Relaxed structures: Pm-3m PdCu3(100) on P63mc AlN(11-20)

2 cells of PdCu3(100) on 1 of AlN(11-20), with [01-1] along [0001]; the film is strained by +3.6% and −4.1% in the plane and +0.3% along its normal. The learned potential PET-MAD placed the film on the substrate, for up to three pairs of terminations. DFT then relaxed up to 6 Å on each side of the interface, with the rest of the substrate held and the rest of the film rigid, and the same atoms of each slab alone.

The interface (24 Al, 24 Cu, 24 N and 8 Pd atoms), relaxed in r2SCAN+rVV10:
80
Lattice="4.9718 0 0 0 5.3721 0 0 0 44.8" pbc="T T F"
N 3.107 0.896 6.529
N 0.623 4.478 6.53
Al 4.869 0.734 6.7
Al 2.385 4.64 6.697
N 0.591 1.79 8.05
Al 2.488 1.804 8.012
Al 0.001 3.568 8.011
N 3.077 3.582 8.048
N 3.063 0.905 9.605
Al 4.963 0.891 9.624
N 0.577 4.468 9.605
Al 2.478 4.482 9.623
N 0.582 1.79 11.158
Al 2.478 1.794 11.16
N 3.068 3.582 11.157
Al 4.963 3.579 11.159
N 3.066 0.895 12.706
Al 4.963 0.895 12.706
N 0.58 4.477 12.706
Al 2.478 4.477 12.706
N 0.58 1.791 14.257
Al 2.478 1.791 14.257
N 3.066 3.581 14.257
Al 4.963 3.581 14.257
N 3.066 0.895 15.808
Al 4.963 0.895 15.808
N 0.58 4.477 15.808
Al 2.478 4.477 15.808
N 0.58 1.791 17.359
Al 2.478 1.791 17.359
N 3.066 3.581 17.359
Al 4.963 3.581 17.359
Al 0 0.891 18.913
N 3.074 0.893 18.906
N 0.588 4.472 18.91
Al 2.485 4.475 18.914
N 0.596 1.78 20.462
Al 2.493 1.79 20.457
Al 0.007 3.571 20.462
N 3.082 3.58 20.46
Al 0.019 0.872 22.029
N 3.105 0.881 22.002
N 0.618 4.472 22.011
Al 2.503 4.481 22.029
N 0.653 1.797 23.498
Al 2.492 1.836 23.477
Al 0.008 3.516 23.5
N 3.142 3.559 23.504
Cu 0.884 1.347 25.435
Cu 3.327 4.221 25.394
Cu 3.401 1.395 25.698
Cu 0.875 4.219 25.682
Pd 2.152 0.122 27.414
Cu 4.634 0.114 27.434
Cu 2.152 2.806 27.381
Pd 4.642 2.817 27.366
Cu 0.91 1.478 29.223
Cu 3.406 1.487 29.229
Cu 0.919 4.149 29.233
Cu 3.397 4.145 29.227
Pd 2.16 0.131 31.051
Cu 4.646 0.131 31.051
Cu 2.16 2.817 31.051
Pd 4.646 2.817 31.051
Cu 0.917 1.474 32.89
Cu 3.403 1.474 32.89
Cu 0.917 4.16 32.89
Cu 3.403 4.16 32.89
Pd 2.161 0.131 34.698
Cu 4.646 0.131 34.694
Cu 2.16 2.817 34.694
Pd 4.647 2.817 34.698
Cu 0.919 1.477 36.525
Cu 3.405 1.474 36.525
Cu 0.919 4.16 36.525
Cu 3.405 4.163 36.525
Cu 4.648 0.131 38.208
Cu 2.162 2.817 38.208
Pd 2.162 0.132 38.373
Pd 4.648 2.818 38.373

The slab of P63mc AlN(11-20) alone (24 Al and 24 N atoms), relaxed in r2SCAN+rVV10:
48
Lattice="4.9718 0 0 0 5.3721 0 0 0 30.24" pbc="T T F"
N 3.107 0.896 6.617
N 0.623 4.478 6.618
Al 4.869 0.734 6.788
Al 2.385 4.64 6.785
N 0.591 1.79 8.137
Al 2.488 1.804 8.1
Al 0.001 3.568 8.099
N 3.077 3.582 8.136
N 3.063 0.905 9.693
Al 4.963 0.891 9.712
N 0.577 4.468 9.692
Al 2.478 4.482 9.711
N 0.582 1.79 11.245
Al 2.478 1.794 11.247
N 3.068 3.582 11.245
Al 4.963 3.579 11.247
N 3.066 0.895 12.794
Al 4.963 0.895 12.794
N 0.58 4.477 12.794
Al 2.478 4.477 12.794
N 0.58 1.791 14.344
Al 2.478 1.791 14.344
N 3.066 3.581 14.344
Al 4.963 3.581 14.344
N 3.066 0.895 15.895
Al 4.963 0.895 15.895
N 0.58 4.477 15.895
Al 2.478 4.477 15.895
N 0.58 1.791 17.446
Al 2.478 1.791 17.446
N 3.066 3.581 17.446
Al 4.963 3.581 17.446
N 3.067 0.896 18.997
Al 4.965 0.895 19.001
N 0.581 4.476 18.997
Al 2.479 4.477 19.001
Al 2.478 1.795 20.539
Al 4.964 3.577 20.539
N 0.578 1.781 20.555
N 3.064 3.591 20.555
N 3.078 0.897 22.109
N 0.592 4.475 22.109
Al 0.002 0.883 22.15
Al 2.488 4.489 22.15
Al 2.386 1.949 23.47
Al 4.872 3.423 23.47
N 0.62 1.789 23.64
N 3.105 3.583 23.64

The strained slab of Pm-3m PdCu3(100) alone (24 Cu and 8 Pd atoms), relaxed in r2SCAN+rVV10:
32
Lattice="4.9718 0 0 0 5.3721 0 0 0 25.92" pbc="T T F"
Cu 1.021 1.43 6.593
Cu 3.507 1.429 6.593
Cu 1.021 4.115 6.593
Cu 3.507 4.116 6.593
Pd 2.264 0.086 8.366
Cu 4.75 0.086 8.374
Cu 2.264 2.772 8.374
Pd 4.75 2.772 8.366
Cu 1.02 1.429 10.197
Cu 3.506 1.43 10.198
Cu 1.02 4.116 10.198
Cu 3.506 4.115 10.197
Pd 2.264 0.087 12.006
Cu 4.75 0.087 12.006
Cu 2.264 2.773 12.006
Pd 4.75 2.773 12.006
Cu 1.022 1.43 13.845
Cu 3.507 1.43 13.845
Cu 1.022 4.116 13.845
Cu 3.507 4.116 13.845
Cu 4.75 0.086 15.649
Cu 2.264 2.772 15.649
Pd 2.266 0.086 15.653
Pd 4.752 2.772 15.653
Cu 1.024 1.433 17.48
Cu 3.51 1.429 17.48
Cu 1.024 4.115 17.48
Cu 3.51 4.119 17.48
Cu 4.753 0.087 19.163
Cu 2.267 2.773 19.163
Pd 2.267 0.088 19.327
Pd 4.753 2.774 19.327

The interface (24 Al, 24 Cu, 24 N and 8 Pd atoms), relaxed in r2SCAN+rVV10:
80
Lattice="4.9718 0 0 0 5.3721 0 0 0 44.8" pbc="T T F"
N 3.107 0.896 6.586
N 0.623 4.478 6.587
Al 4.869 0.734 6.757
Al 2.385 4.64 6.754
N 0.591 1.79 8.107
Al 2.488 1.804 8.069
Al 0.001 3.568 8.069
N 3.077 3.582 8.105
N 3.063 0.905 9.662
Al 4.963 0.891 9.681
N 0.577 4.468 9.662
Al 2.478 4.482 9.68
N 0.582 1.79 11.215
Al 2.478 1.794 11.217
N 3.068 3.582 11.214
Al 4.963 3.579 11.216
N 3.066 0.895 12.763
Al 4.963 0.895 12.763
N 0.58 4.477 12.763
Al 2.478 4.477 12.763
N 0.58 1.791 14.314
Al 2.478 1.791 14.314
N 3.066 3.581 14.314
Al 4.963 3.581 14.314
N 3.066 0.895 15.865
Al 4.963 0.895 15.865
N 0.58 4.477 15.865
Al 2.478 4.477 15.865
N 0.58 1.791 17.416
Al 2.478 1.791 17.416
N 3.066 3.581 17.416
Al 4.963 3.581 17.416
Al 0.007 0.893 18.971
N 3.082 0.897 18.962
N 0.596 4.475 18.963
Al 2.493 4.479 18.971
N 0.61 1.783 20.521
Al 2.506 1.798 20.511
Al 0.02 3.573 20.511
N 3.095 3.589 20.521
Al 0.039 0.872 22.09
N 3.125 0.898 22.053
N 0.639 4.473 22.053
Al 2.525 4.499 22.091
Al 2.524 1.857 23.535
Al 0.038 3.515 23.535
N 0.678 1.781 23.579
N 3.164 3.591 23.579
Cu 1.071 1.333 25.547
Cu 3.558 4.032 25.549
Pd 3.598 1.276 25.639
Pd 1.114 4.089 25.64
Cu 2.372 0.028 27.444
Cu 2.366 2.659 27.407
Cu 4.852 2.706 27.406
Cu 4.858 5.337 27.444
Cu 1.143 1.339 29.254
Pd 3.638 1.349 29.253
Pd 1.152 4.015 29.253
Cu 3.629 4.026 29.254
Cu 2.379 2.682 31.076
Cu 4.865 2.682 31.076
Cu 2.379 5.368 31.076
Cu 4.865 5.368 31.076
Cu 1.137 1.339 32.915
Pd 3.622 1.339 32.915
Pd 1.137 4.025 32.915
Cu 3.622 4.025 32.915
Cu 2.376 2.679 34.724
Cu 4.863 2.682 34.723
Cu 2.377 5.368 34.723
Cu 4.862 5.366 34.724
Cu 1.136 1.337 36.546
Cu 3.622 4.024 36.546
Pd 3.622 1.339 36.555
Pd 1.136 4.025 36.555
Cu 2.38 2.683 38.328
Cu 4.866 2.681 38.328
Cu 2.38 5.367 38.328
Cu 4.866 5.369 38.328

The strained slab of Pm-3m PdCu3(100) alone (24 Cu and 8 Pd atoms), relaxed in r2SCAN+rVV10:
32
Lattice="4.9718 0 0 0 5.3721 0 0 0 25.92" pbc="T T F"
Pd 3.816 1.338 6.591
Pd 1.327 4.03 6.593
Cu 1.331 1.338 6.763
Cu 3.813 4.021 6.762
Cu 0.087 2.679 8.441
Cu 2.572 2.681 8.44
Cu 0.084 5.367 8.441
Cu 2.57 5.368 8.442
Cu 1.327 1.336 10.273
Pd 3.813 1.339 10.267
Pd 1.329 4.022 10.265
Cu 3.814 4.025 10.273
Cu 0.084 2.68 12.077
Cu 2.57 2.68 12.077
Cu 0.084 5.366 12.077
Cu 2.57 5.366 12.077
Cu 1.327 1.337 13.916
Pd 3.813 1.337 13.916
Pd 1.327 4.023 13.916
Cu 3.813 4.023 13.916
Cu 0.082 2.68 15.724
Cu 2.566 2.678 15.725
Cu 0.08 5.364 15.725
Cu 2.567 5.366 15.724
Cu 1.326 1.335 17.547
Cu 3.812 4.022 17.547
Pd 3.812 1.337 17.556
Pd 1.326 4.023 17.556
Cu 0.084 2.679 19.329
Cu 2.57 2.681 19.329
Cu 0.084 5.367 19.329
Cu 2.57 5.365 19.329
